Relaxed crystal structures

SrTiNb2N5 (P4/nbm), relaxed in r2SCAN:
{"group": "P4/nbm", "origin": 2, "cell": {"a": 5.544, "c": 7.451}, "sites": [["Sr", "2c", 0.75, 0.25, 0], ["Ti", "2d", 0.75, 0.25, 0.5], ["Nb", "4g", 0.25, 0.25, 0.2646], ["N", "2a", 0.25, 0.25, 0], ["N", "8m", 0.0628, 0.9372, 0.3178]]}

SrTiNb2N5 (Cmcm), relaxed in r2SCAN:
{"group": "Cmcm", "cell": {"a": 3.09, "b": 10.299, "c": 13.43}, "sites": [["Sr", "4c", 0, 0.5167, 0.25], ["Ti", "4a", 0, 0, 0], ["Nb", "8f", 0, 0.2611, 0.1101], ["N", "4c", 0, 0.2108, 0.25], ["N", "8f", 0, 0.3645, 0.5521], ["N", "8f", 0, 0.1046, 0.6262]]}

SrTiNb2N5 (Immm), relaxed in r2SCAN:
{"group": "Immm", "cell": {"a": 6.127, "b": 4.125, "c": 18.655}, "sites": [["Sr", "4i", 0, 0, 0.2195], ["Ti", "4e", 0.2582, 0, 0], ["Nb", "4j", 0.5, 0, 0.414], ["Nb", "4i", 0, 0, 0.3995], ["N", "8m", 0.2524, 0, 0.336], ["N", "4i", 0, 0, 0.0755], ["N", "4j", 0.5, 0, 0.0736], ["N", "4f", 0.247, 0.5, 0]]}

SrTiNb2N5 (Amm2), relaxed in r2SCAN:
{"group": "Amm2", "cell": {"a": 3.104, "b": 4.121, "c": 18.442}, "sites": [["Sr", "2a", 0, 0, 0.222], ["Ti", "2b", 0.5, 0, -0.0015], ["Nb", "2a", 0, 0, 0.5887], ["Nb", "2a", 0, 0, 0.4024], ["N", "2b", 0.5, 0, 0.4968], ["N", "2a", 0, 0, 0.0779], ["N", "2a", 0, 0, 0.9266], ["N", "2b", 0.5, 0, 0.6607], ["N", "2b", 0.5, 0, 0.3357]]}

SrTiNb2N5 (P21/m), relaxed in r2SCAN:
{"group": "P2_1/m", "cell": {"a": 5.422, "b": 6.164, "c": 14.717, "beta": 89.7}, "sites": [["Sr", "2e", 0.024, 0.25, 0.2027], ["Sr", "2e", 0.6186, 0.75, 0.2118], ["Nb", "2e", 0.0111, 0.25, 0.9785], ["Nb", "2b", 0.5, 0, 0], ["Ti", "2e", 0.6234, 0.25, 0.3994], ["Ti", "2e", 0.6272, 0.75, 0.4243], ["Nb", "4f", 0.126, -0.0086, 0.4076], ["N", "2e", 0.3206, 0.25, 0.068], ["N", "2e", 0.3337, 0.75, 0.0746], ["N", "4f", 0.8267, -0.0031, 0.0801], ["N", "2e", 0.321, 0.25, 0.3407], ["N", "2e", 0.3344, 0.75, 0.3481], ["N", "4f", 0.8231, 0.0036, 0.3405], ["N", "2e", 0.0179, 0.25, 0.5006], ["N", "2d", 0.5, 0, 0.5]]}

SrTiNb2N5 (Immm), relaxed in r2SCAN:
{"group": "Immm", "cell": {"a": 6.162, "b": 4.208, "c": 18.405}, "sites": [["Sr", "4i", 0, 0, 0.2234], ["Nb", "4e", 0.258, 0, 0], ["Nb", "4j", 0.5, 0, 0.406], ["Ti", "4i", 0, 0, 0.4021], ["N", "8m", 0.2531, 0, 0.3379], ["N", "4i", 0, 0, 0.0786], ["N", "4j", 0.5, 0, 0.0763], ["N", "4f", 0.2525, 0.5, 0]]}

SrTiNb2N5 (C2/m), relaxed in r2SCAN:
{"group": "C2/m", "cell": {"a": 7.397, "b": 18.694, "c": 7.391, "beta": 112.33}, "sites": [["Sr", "8j", 0.2343, 0.2194, 0.2408], ["Ti", "4i", 0.1282, 0, 0.3866], ["Ti", "4i", 0.3867, 0, 0.128], ["Nb", "4g", 0, 0.0784, 0], ["Nb", "4h", 0, 0.4074, 0.5], ["Nb", "8j", 0.2426, 0.1008, 0.7572], ["N", "4g", 0, 0.4269, 0], ["N", "4h", 0, 0.0732, 0.5], ["N", "4i", 0.1312, 0, 0.8689], ["N", "4i", 0.3807, 0, 0.6194], ["N", "8j", 0.1233, 0.3377, 0.3754], ["N", "8j", 0.1264, 0.1665, 0.8762], ["N", "8j", 0.2499, 0.0751, 0.2502]]}

SrTiNb2N5 (P21/m), relaxed in r2SCAN:
{"group": "P2_1/m", "cell": {"a": 6.147, "b": 4.14, "c": 18.693, "beta": 91.02}, "sites": [["Nb", "2e", 0.1613, 0.75, 0.0419], ["Nb", "2e", 0.651, 0.75, 0.0639], ["N", "2e", 0.1351, 0.25, 0.0287], ["N", "2e", 0.6364, 0.25, 0.0352], ["N", "2e", 0.375, 0.75, 0.1228], ["N", "2e", 0.8798, 0.75, 0.1304], ["Sr", "2e", 0.1167, 0.25, 0.178], ["Sr", "2e", 0.6236, 0.75, 0.2435], ["N", "2e", 0.3642, 0.25, 0.2979], ["N", "2e", 0.8619, 0.25, 0.2946], ["Nb", "2e", 0.1035, 0.25, 0.3576], ["Nb", "2e", 0.6, 0.25, 0.3776], ["N", "2e", 0.1147, 0.75, 0.3876], ["N", "2e", 0.6174, 0.75, 0.3835], ["Ti", "2e", 0.3622, 0.75, 0.4551], ["Ti", "2e", 0.8712, 0.75, 0.462], ["N", "2e", 0.3707, 0.25, 0.46], ["N", "2e", 0.8739, 0.25, 0.4574]]}

SrTiNb2N5 (C2/m), relaxed in r2SCAN:
{"group": "C2/m", "cell": {"a": 19.558, "b": 4.118, "c": 6.191, "beta": 107.97}, "sites": [["Sr", "4i", 0.2196, 0, 0.2257], ["Ti", "4i", 0.0004, 0, 0.7453], ["Nb", "4i", 0.4015, 0, 0.4445], ["Nb", "4i", 0.4119, 0, 0.9594], ["N", "4i", 0.0742, 0, 0.5725], ["N", "4i", 0.0761, 0, 0.0699], ["N", "4i", 0.3338, 0, 0.6014], ["N", "4i", 0.3376, 0, 0.1001], ["N", "4i", 0.4961, 0, 0.7474]]}

SrTiNb2N5 (P21/m), relaxed in r2SCAN:
{"group": "P2_1/m", "cell": {"a": 6.155, "b": 4.135, "c": 37.472, "beta": 90.74}, "sites": [["Nb", "2e", 0.1611, 0.75, 0.0208], ["Nb", "2e", 0.65, 0.75, 0.0321], ["N", "2e", 0.1344, 0.25, 0.0142], ["N", "2e", 0.6358, 0.25, 0.0176], ["N", "2e", 0.3728, 0.75, 0.0613], ["N", "2e", 0.8767, 0.75, 0.0652], ["Sr", "2e", 0.1133, 0.25, 0.0886], ["Sr", "2e", 0.6178, 0.75, 0.1219], ["N", "2e", 0.3583, 0.25, 0.1492], ["N", "2e", 0.8543, 0.25, 0.1452], ["Nb", "2e", 0.0811, 0.25, 0.1784], ["Nb", "2e", 0.5699, 0.25, 0.1897], ["N", "2e", 0.0954, 0.75, 0.1928], ["N", "2e", 0.5965, 0.75, 0.1963], ["N", "2e", 0.8655, 0.25, 0.2247], ["N", "2e", 0.367, 0.25, 0.2281], ["Nb", "2e", 0.8923, 0.75, 0.2312], ["Nb", "2e", 0.3813, 0.75, 0.2426], ["N", "2e", 0.1038, 0.75, 0.2716], ["N", "2e", 0.6079, 0.75, 0.2758], ["Sr", "2e", 0.8482, 0.25, 0.2992], ["Sr", "2e", 0.3485, 0.75, 0.3321], ["N", "2e", 0.1124, 0.25, 0.3572], ["N", "2e", 0.6106, 0.25, 0.3593], ["Nb", "2e", 0.8777, 0.25, 0.3889], ["Nb", "2e", 0.3854, 0.25, 0.3992], ["N", "2e", 0.8689, 0.75, 0.4043], ["N", "2e", 0.3631, 0.75, 0.4027], ["Ti", "2e", 0.113, 0.75, 0.4405], ["Ti", "2e", 0.6219, 0.75, 0.4395], ["N", "2e", 0.1179, 0.25, 0.4389], ["N", "2e", 0.6242, 0.25, 0.44], ["Ti", "2e", 0.371, 0.25, 0.4815], ["Ti", "2e", 0.8634, 0.25, 0.4787], ["N", "2e", 0.3732, 0.75, 0.4797], ["N", "2e", 0.8764, 0.75, 0.4805]]}

SrTiNb2N5 (P21/m), relaxed in r2SCAN:
{"group": "P2_1/m", "cell": {"a": 12.305, "b": 4.135, "c": 18.708, "beta": 90.93}, "sites": [["Nb", "2e", 0.8307, 0.75, 0.0413], ["Nb", "2e", 0.3306, 0.75, 0.0425], ["Nb", "2e", 0.0754, 0.75, 0.0644], ["Nb", "2e", 0.5754, 0.75, 0.0634], ["N", "2e", 0.8173, 0.25, 0.0281], ["N", "2e", 0.3175, 0.25, 0.0293], ["N", "2e", 0.068, 0.25, 0.0356], ["N", "2e", 0.5681, 0.25, 0.0347], ["N", "2e", 0.9366, 0.75, 0.1223], ["N", "2e", 0.4379, 0.75, 0.123], ["N", "2e", 0.1895, 0.75, 0.1308], ["N", "2e", 0.6895, 0.75, 0.1299], ["Sr", "2e", 0.8092, 0.25, 0.1776], ["Sr", "2e", 0.3066, 0.25, 0.1784], ["Sr", "2e", 0.0578, 0.75, 0.2445], ["Sr", "2e", 0.5644, 0.75, 0.2422], ["N", "2e", 0.9301, 0.25, 0.2964], ["N", "2e", 0.4333, 0.25, 0.2983], ["N", "2e", 0.1817, 0.25, 0.2946], ["N", "2e", 0.6799, 0.25, 0.2952], ["Nb", "2e", 0.8046, 0.25, 0.3566], ["Nb", "2e", 0.3, 0.25, 0.3586], ["Nb", "2e", 0.0531, 0.25, 0.3807], ["Nb", "2e", 0.549, 0.25, 0.3745], ["N", "2e", 0.8064, 0.75, 0.3878], ["N", "2e", 0.3087, 0.75, 0.3879], ["N", "2e", 0.057, 0.75, 0.3823], ["N", "2e", 0.5606, 0.75, 0.3853], ["Ti", "2e", 0.9317, 0.75, 0.4575], ["Ti", "2e", 0.4316, 0.75, 0.4542], ["Ti", "2e", 0.1823, 0.75, 0.4613], ["Ti", "2e", 0.689, 0.75, 0.4613], ["N", "2e", 0.9332, 0.25, 0.4601], ["N", "2e", 0.4376, 0.25, 0.4594], ["N", "2e", 0.1897, 0.25, 0.4574], ["N", "2e", 0.6849, 0.25, 0.4579]]}

SrTiNb2N5 (Cmcm), relaxed in r2SCAN:
{"group": "Cmcm", "cell": {"a": 4.142, "b": 18.587, "c": 6.138}, "sites": [["Sr", "4c", 0, 0.2173, 0.25], ["Ti", "4a", 0, 0, 0], ["Nb", "4c", 0, 0.3972, 0.25], ["Nb", "4c", 0, 0.5823, 0.25], ["N", "4b", 0, 0.5, 0], ["N", "4c", 0, 0.0789, 0.25], ["N", "4c", 0, 0.9274, 0.25], ["N", "8f", 0, 0.3366, 0.5019]]}

SrTiNb2N5 (Pm), relaxed in r2SCAN:
{"group": "Pm", "cell": {"a": 5.304, "b": 6.117, "c": 15.011, "beta": 83.81}, "sites": [["Nb", "1a", 0, 0, 0.985], ["Nb", "1b", -0.0294, 0.5, 0.0249], ["Nb", "2c", 0.4851, 0.2499, 0.0038], ["N", "1a", 0.287, 0, 0.0729], ["N", "1b", 0.299, 0.5, 0.0797], ["N", "2c", 0.7906, 0.2508, 0.0838], ["Sr", "1a", 0.9549, 0, 0.207], ["Sr", "1b", 0.545, 0.5, 0.2129], ["N", "1a", 0.2117, 0, 0.3445], ["N", "1b", 0.22, 0.5, 0.349], ["N", "2c", 0.7165, 0.2497, 0.3434], ["Ti", "1a", 0.531, 0, 0.4019], ["Ti", "1b", 0.5275, 0.5, 0.4186], ["Ti", "2c", 0.0302, 0.2521, 0.4038], ["N", "1a", 0.8344, 0, 0.4961], ["N", "1b", 0.8401, 0.5, 0.4941], ["N", "2c", 0.3377, 0.2464, 0.496], ["Nb", "1a", 0.1362, 0, 0.5909], ["Nb", "1b", 0.1487, 0.5, 0.5862], ["Nb", "2c", 0.6384, 0.2544, 0.5922], ["N", "1a", 0.7737, 0, 0.6649], ["N", "1b", 0.7879, 0.5, 0.6625], ["N", "2c", 0.2767, 0.2486, 0.6682], ["Sr", "1b", 0.0185, 0.5, 0.802], ["Sr", "1a", 0.4247, 0, 0.7932], ["N", "1a", 0.6712, 0, 0.9297], ["N", "1b", 0.6837, 0.5, 0.9364], ["N", "2c", 0.1792, 0.2496, 0.9262]]}

CaTiNb2N5 (Cmcm), relaxed in r2SCAN:
{"group": "Cmcm", "cell": {"a": 3.056, "b": 10.143, "c": 13.223}, "sites": [["Ca", "4c", 0, 0.5159, 0.25], ["Ti", "4a", 0, 0, 0], ["Nb", "8f", 0, 0.2608, 0.1123], ["N", "4c", 0, 0.1955, 0.25], ["N", "8f", 0, 0.3643, 0.5498], ["N", "8f", 0, 0.1018, 0.6323]]}

CaTiNb2N5 (P21/m), relaxed in r2SCAN:
{"group": "P2_1/m", "cell": {"a": 6.116, "b": 4.111, "c": 36.132, "beta": 90.91}, "sites": [["Nb", "2e", 0.1594, 0.75, 0.0234], ["Nb", "2e", 0.6501, 0.75, 0.0317], ["N", "2e", 0.1331, 0.25, 0.0161], ["N", "2e", 0.6359, 0.25, 0.0173], ["N", "2e", 0.3791, 0.75, 0.0637], ["N", "2e", 0.8828, 0.75, 0.0664], ["Ca", "2e", 0.0957, 0.25, 0.089], ["Ca", "2e", 0.6168, 0.75, 0.1197], ["N", "2e", 0.3336, 0.25, 0.145], ["N", "2e", 0.8296, 0.25, 0.1423], ["Nb", "2e", 0.0623, 0.25, 0.177], ["Nb", "2e", 0.5527, 0.25, 0.1854], ["N", "2e", 0.0762, 0.75, 0.1913], ["N", "2e", 0.5793, 0.75, 0.1927], ["N", "2e", 0.846, 0.25, 0.2248], ["N", "2e", 0.3481, 0.25, 0.2261], ["Nb", "2e", 0.8707, 0.75, 0.232], ["Nb", "2e", 0.3631, 0.75, 0.2406], ["N", "2e", 0.0906, 0.75, 0.2726], ["N", "2e", 0.5965, 0.75, 0.2751], ["Ca", "2e", 0.8358, 0.25, 0.2977], ["Ca", "2e", 0.3331, 0.75, 0.3287], ["N", "2e", 0.114, 0.25, 0.3516], ["N", "2e", 0.6117, 0.25, 0.354], ["Nb", "2e", 0.8844, 0.25, 0.3855], ["Nb", "2e", 0.3926, 0.25, 0.3939], ["N", "2e", 0.8693, 0.75, 0.4005], ["N", "2e", 0.3623, 0.75, 0.3984], ["Ti", "2e", 0.1147, 0.75, 0.4384], ["Ti", "2e", 0.6212, 0.75, 0.4373], ["N", "2e", 0.1179, 0.25, 0.4364], ["N", "2e", 0.6238, 0.25, 0.4376], ["Ti", "2e", 0.3703, 0.25, 0.4809], ["Ti", "2e", 0.8625, 0.25, 0.4784], ["N", "2e", 0.3737, 0.75, 0.4789], ["N", "2e", 0.8767, 0.75, 0.4797]]}

SrTiNb2N5 (Cmcm), relaxed in r2SCAN+rVV10:
{"group": "Cmcm", "cell": {"a": 3.085, "b": 10.274, "c": 13.392}, "sites": [["Sr", "4c", 0, 0.5171, 0.25], ["Ti", "4a", 0, 0, 0], ["Nb", "8f", 0, 0.2614, 0.1099], ["N", "4c", 0, 0.2108, 0.25], ["N", "8f", 0, 0.3646, 0.552], ["N", "8f", 0, 0.1042, 0.6266]]}

SrTiNb2N5 (P21/m), relaxed in r2SCAN+rVV10:
{"group": "P2_1/m", "cell": {"a": 6.136, "b": 4.126, "c": 37.322, "beta": 90.62}, "sites": [["Nb", "2e", 0.1593, 0.75, 0.0212], ["Nb", "2e", 0.6489, 0.75, 0.0318], ["N", "2e", 0.1339, 0.25, 0.0145], ["N", "2e", 0.6348, 0.25, 0.0174], ["N", "2e", 0.3729, 0.75, 0.0616], ["N", "2e", 0.8781, 0.75, 0.0649], ["Sr", "2e", 0.1147, 0.25, 0.0888], ["Sr", "2e", 0.6189, 0.75, 0.1216], ["N", "2e", 0.3607, 0.25, 0.1487], ["N", "2e", 0.8554, 0.25, 0.1454], ["Nb", "2e", 0.0846, 0.25, 0.1785], ["Nb", "2e", 0.5742, 0.25, 0.1892], ["N", "2e", 0.0988, 0.75, 0.1929], ["N", "2e", 0.5995, 0.75, 0.1958], ["N", "2e", 0.8675, 0.25, 0.2249], ["N", "2e", 0.3685, 0.25, 0.2278], ["Nb", "2e", 0.8929, 0.75, 0.2315], ["Nb", "2e", 0.3827, 0.75, 0.2421], ["N", "2e", 0.1064, 0.75, 0.2718], ["N", "2e", 0.6119, 0.75, 0.2754], ["Sr", "2e", 0.8519, 0.25, 0.2992], ["Sr", "2e", 0.3521, 0.75, 0.3317], ["N", "2e", 0.115, 0.25, 0.357], ["N", "2e", 0.6121, 0.25, 0.3588], ["Nb", "2e", 0.8781, 0.25, 0.3887], ["Nb", "2e", 0.3851, 0.25, 0.3989], ["N", "2e", 0.8698, 0.75, 0.404], ["N", "2e", 0.3639, 0.75, 0.4025], ["Ti", "2e", 0.114, 0.75, 0.4403], ["Ti", "2e", 0.6226, 0.75, 0.4394], ["N", "2e", 0.1185, 0.25, 0.4388], ["N", "2e", 0.6251, 0.25, 0.4398], ["Ti", "2e", 0.3715, 0.25, 0.4814], ["Ti", "2e", 0.8641, 0.25, 0.4787], ["N", "2e", 0.3734, 0.75, 0.4797], ["N", "2e", 0.8765, 0.75, 0.4805]]}

SrTiNb2N5 (P21/c), relaxed in r2SCAN:
{"group": "P2_1/c", "cell": {"a": 9.077, "b": 8.935, "c": 6.045, "beta": 103.71}, "sites": [["Sr", "4e", 0.2047, 0.1004, 0.0617], ["Ti", "4e", 0.367, 0.0558, 0.5882], ["Nb", "4e", 0.0853, 0.6342, 0.1141], ["Nb", "4e", 0.4082, 0.7315, 0.5728], ["N", "4e", 0.0844, 0.6886, 0.4414], ["N", "4e", 0.1328, 0.07, 0.4731], ["N", "4e", 0.3328, 0.6036, 0.2817], ["N", "4e", 0.3818, 0.2294, 0.8451], ["N", "4e", 0.3982, 0.5798, 0.835]]}
